Relaxed crystal structures

LaPdO3 (R-3c), relaxed in r2SCAN:
{"group": "R-3c", "cell": {"a": 5.794, "c": 13.262}, "sites": [["La", "6a", 0, 0, 0.25], ["Pd", "6b", 0, 0, 0], ["O", "18e", 0.5884, 0, 0.25]]}

PdO2 (Pnnm), no spin, relaxed in r2SCAN:
{"group": "Pnnm", "cell": {"a": 4.498, "b": 4.507, "c": 3.092}, "sites": [["Pd", "2a", 0, 0, 0], ["O", "4g", 0.3599, 0.2577, 0]]}

SrPd2O4 (I41/a), relaxed in r2SCAN:
{"group": "I4_1/a", "origin": 2, "cell": {"a": 6.02, "c": 10.241}, "sites": [["Sr", "4a", 0, 0.25, 0.125], ["Pd", "8d", 0, 0, 0.5], ["O", "16f", 0.1475, 0.0293, 0.3286]]}

YPdO2 (R-3m), relaxed in PBEsol:
{"group": "R-3m", "cell": {"a": 3.433, "c": 18.161}, "sites": [["Pd", "3a", 0, 0, 0], ["Y", "3b", 0, 0, 0.5], ["O", "6c", 0, 0, 0.1092]]}

NaPdO2 (C2/m), relaxed in r2SCAN:
{"group": "C2/m", "cell": {"a": 5.787, "b": 3.041, "c": 5.644, "beta": 112.8}, "sites": [["Pd", "2a", 0, 0, 0], ["Na", "2d", 0, 0.5, 0.5], ["O", "4i", 0.2823, 0, 0.7871]]}

ZnPd2O4 (I41/amd), relaxed in r2SCAN:
{"group": "I4_1/amd", "origin": 2, "cell": {"a": 5.929, "c": 9.314}, "sites": [["Zn", "4a", 0, 0.75, 0.125], ["Pd", "8d", 0, 0, 0.5], ["O", "16h", 0, 0.016, 0.2535]]}

NiPdO2 (R-3m), relaxed in PBEsol:
{"group": "R-3m", "cell": {"a": 2.853, "c": 17.766}, "sites": [["Pd", "3a", 0, 0, 0], ["Ni", "3b", 0, 0, 0.5], ["O", "6c", 0, 0, 0.1112]]}
